Relaxed structures from a DFT study of CH3C(C)CH2 adsorbed on Si-terminated Mo5Si3(110)

They can include metastable forms and reference structures, such as a clean host or a free molecule. Learned potentials proposed many of the starting structures, and made any amorphous part.

A slab (C4H5Mo30Si24), relaxed in rev-vdW-DF2 with the first 21 atoms held:
63
Lattice="10.0396 0 0 -0.743 10.012 0 0 0 22.5" pbc="T T F"
Si 9.141 0.834 6
Si 7.344 2.503 6
Si 5.547 4.172 6
Si 3.75 5.84 6
Si 1.953 7.509 6
Si 0.156 9.178 6
Mo 6.842 0.161 7.01
Mo 1.4 1.508 7.01
Mo 3.248 3.498 7.01
Mo 7.846 4.845 7.01
Mo -0.346 6.835 7.01
Mo 4.251 8.183 7.01
Si 4.121 0.834 7.129
Si 0.527 4.172 7.129
Si 6.973 7.509 7.129
Mo 8.93 2.409 8.058
Mo 5.758 2.597 8.058
Mo 5.335 5.746 8.058
Mo 2.164 5.935 8.058
Mo 1.741 9.083 8.058
Mo 8.61 9.272 8.058
Si 0.752 0.851 9.38
Si 7.462 0.858 9.36
Mo 3.223 1.661 9.431
Mo 1.399 3.358 9.434
Si 3.87 4.17 9.378
Si 7.214 4.167 9.39
Mo -0.363 4.989 9.429
Mo 7.85 6.692 9.428
Si 0.283 7.507 9.377
Si 3.64 7.507 9.389
Mo 6.089 8.346 9.441
Mo 4.985 0.026 9.491
Mo 5.724 2.567 10.743
Mo 5.326 5.781 10.706
Mo 2.148 5.937 10.72
Mo 1.774 9.115 10.724
Mo 8.607 9.258 10.727
Mo 8.913 2.408 10.782
Mo 6.941 0.097 11.724
Mo 1.435 1.518 11.721
Mo 3.227 3.509 11.732
Mo -0.376 6.801 11.723
Si 0.52 4.168 11.836
Mo 7.844 4.858 11.75
Si 6.978 7.486 11.818
Mo 4.213 8.203 11.834
Si 4.099 0.899 11.963
Si 5.533 4.25 12.697
Si 0.168 9.159 12.732
Si 9.213 0.811 12.779
Si 7.259 2.519 12.849
Si 3.724 5.842 12.774
Si 1.907 7.508 12.751
C 4.471 9.853 13.117
C 6.217 0.22 14.029
C 6.488 1.671 14.424
H 5.905 8.177 14.604
H 5.561 2.208 14.69
C 6.051 9.2 14.976
H 7.123 9.363 15.167
H 7.173 1.724 15.284
H 5.527 9.292 15.946

A slab (C4H5Mo30Si24), relaxed in rev-vdW-DF2 with the first 21 atoms held:
63
Lattice="10.0396 0 0 -0.743 10.012 0 0 0 22.5" pbc="T T F"
Si 9.141 0.834 6
Si 7.344 2.503 6
Si 5.547 4.172 6
Si 3.75 5.84 6
Si 1.953 7.509 6
Si 0.156 9.178 6
Mo 6.842 0.161 7.01
Mo 1.4 1.508 7.01
Mo 3.248 3.498 7.01
Mo 7.846 4.845 7.01
Mo -0.346 6.835 7.01
Mo 4.251 8.183 7.01
Si 4.121 0.834 7.129
Si 0.527 4.172 7.129
Si 6.973 7.509 7.129
Mo 8.93 2.409 8.058
Mo 5.758 2.597 8.058
Mo 5.335 5.746 8.058
Mo 2.164 5.935 8.058
Mo 1.741 9.083 8.058
Mo 8.61 9.272 8.058
Mo 5.005 0.018 9.417
Si 0.775 0.833 9.404
Si 7.483 0.836 9.399
Mo 3.23 1.66 9.443
Mo 1.42 3.35 9.409
Si 3.876 4.17 9.4
Si 7.224 4.159 9.385
Mo -0.363 4.99 9.384
Mo 7.849 6.688 9.426
Si 0.277 7.524 9.393
Si 3.62 7.51 9.383
Mo 6.087 8.325 9.427
Mo 5.743 2.591 10.75
Mo 5.355 5.757 10.742
Mo 2.158 5.921 10.746
Mo 8.947 2.427 10.78
Mo 1.762 9.101 10.774
Mo 8.594 9.258 10.768
Mo 6.794 0.132 11.748
Si 0.476 4.206 11.705
Mo 7.852 4.853 11.734
Mo -0.385 6.732 11.721
Mo 4.283 8.212 11.727
Si 4.14 0.818 11.794
Mo 3.255 3.508 11.81
Si 6.97 7.512 11.839
Mo 1.495 1.576 11.872
Si 9.102 0.845 12.763
Si 7.33 2.488 12.79
Si 5.556 4.183 12.8
Si 3.781 5.87 12.773
Si 1.951 7.477 12.76
Si 0.106 8.977 12.762
C 0.621 0.527 13.749
C 1.741 2.724 13.925
H 0.812 3.284 14.076
C 1.728 1.31 14.191
H 2.629 3.275 14.281
H 2.347 9.663 14.571
H 3.808 1.275 14.804
C 2.889 0.679 14.908
H 2.637 0.629 15.981

A slab (C4H5Mo30Si24), relaxed in rev-vdW-DF2 with the first 21 atoms held:
63
Lattice="10.0396 0 0 -0.743 10.012 0 0 0 22.5" pbc="T T F"
Si 9.141 0.834 6
Si 7.344 2.503 6
Si 5.547 4.172 6
Si 3.75 5.84 6
Si 1.953 7.509 6
Si 0.156 9.178 6
Mo 6.842 0.161 7.01
Mo 1.4 1.508 7.01
Mo 3.248 3.498 7.01
Mo 7.846 4.845 7.01
Mo -0.346 6.835 7.01
Mo 4.251 8.183 7.01
Si 4.121 0.834 7.129
Si 0.527 4.172 7.129
Si 6.973 7.509 7.129
Mo 8.93 2.409 8.058
Mo 5.758 2.597 8.058
Mo 5.335 5.746 8.058
Mo 2.164 5.935 8.058
Mo 1.741 9.083 8.058
Mo 8.61 9.272 8.058
Mo 5.005 0.003 9.424
Si 0.788 0.83 9.37
Si 7.461 0.828 9.373
Mo 3.249 1.652 9.424
Mo 1.421 3.343 9.42
Si 3.883 4.167 9.382
Si 7.213 4.189 9.376
Si 0.265 7.484 9.434
Si 3.624 7.501 9.383
Mo 6.098 8.32 9.422
Mo -0.337 4.978 9.513
Mo 7.876 6.684 9.457
Mo 8.949 2.425 10.699
Mo 5.761 2.586 10.71
Mo 5.354 5.759 10.727
Mo 2.115 5.909 10.721
Mo 1.74 9.081 10.704
Mo 8.612 9.287 10.726
Mo 6.834 0.13 11.727
Mo 1.428 1.54 11.722
Mo 3.263 3.494 11.741
Mo 4.305 8.203 11.726
Si 4.13 0.836 11.824
Mo 7.835 4.763 11.799
Si 7.002 7.506 11.785
Si 0.611 4.059 11.946
Mo -0.349 6.956 12.067
Si 9.139 0.865 12.719
Si 7.333 2.449 12.746
Si 3.746 5.844 12.713
Si 2.033 7.546 12.727
Si 5.543 4.164 12.785
Si 0.201 9.301 12.769
C 9.48 5.001 13.069
C -0.276 5.847 14.171
H 7.832 6.856 14.24
C 8.909 6.963 14.36
H 1.708 5.065 14.626
C 0.873 5.59 15.111
H 9.213 7.725 15.083
H 1.237 6.513 15.584
H 0.495 4.933 15.914

A slab (C4H5Mo30Si24), relaxed in rev-vdW-DF2 with the first 21 atoms held:
63
Lattice="10.0396 0 0 -0.743 10.012 0 0 0 22.5" pbc="T T F"
Si 9.141 0.834 6
Si 7.344 2.503 6
Si 5.547 4.172 6
Si 3.75 5.84 6
Si 1.953 7.509 6
Si 0.156 9.178 6
Mo 6.842 0.161 7.01
Mo 1.4 1.508 7.01
Mo 3.248 3.498 7.01
Mo 7.846 4.845 7.01
Mo -0.346 6.835 7.01
Mo 4.251 8.183 7.01
Si 4.121 0.834 7.129
Si 0.527 4.172 7.129
Si 6.973 7.509 7.129
Mo 8.93 2.409 8.058
Mo 5.758 2.597 8.058
Mo 5.335 5.746 8.058
Mo 2.164 5.935 8.058
Mo 1.741 9.083 8.058
Mo 8.61 9.272 8.058
Si 3.877 4.188 9.346
Mo 4.999 0.012 9.426
Si 0.788 0.838 9.414
Si 7.479 0.833 9.382
Mo 3.238 1.655 9.43
Si 7.196 4.189 9.385
Mo 9.667 4.996 9.412
Mo 7.838 6.695 9.437
Si 0.265 7.512 9.382
Si 3.622 7.499 9.391
Mo 6.086 8.33 9.428
Mo 1.394 3.359 9.476
Mo 8.95 2.446 10.741
Mo 5.776 2.56 10.723
Mo 2.105 5.913 10.74
Mo 1.734 9.112 10.712
Mo 8.598 9.28 10.735
Mo 5.302 5.745 10.775
Mo 6.802 0.114 11.732
Mo 3.323 3.453 11.669
Mo 7.856 4.846 11.739
Mo -0.377 6.829 11.74
Si 4.13 0.8 11.808
Si 6.955 7.497 11.837
Mo 4.237 8.161 11.759
Mo 1.343 1.558 11.882
Si 0.488 4.225 11.899
Si 7.335 2.488 12.749
Si 1.931 7.576 12.71
Si 9.086 0.834 12.764
Si 5.559 4.136 12.769
Si 0.138 9.185 12.772
Si 3.56 5.763 12.873
C 1.813 3.232 13.133
C 1.705 4.03 14.269
C 2.744 5.082 14.546
H -0.1 3.085 14.981
H 3.601 4.586 15.048
H 2.375 5.868 15.226
C 0.628 3.845 15.297
H 0.103 4.797 15.485
H 1.07 3.53 16.259
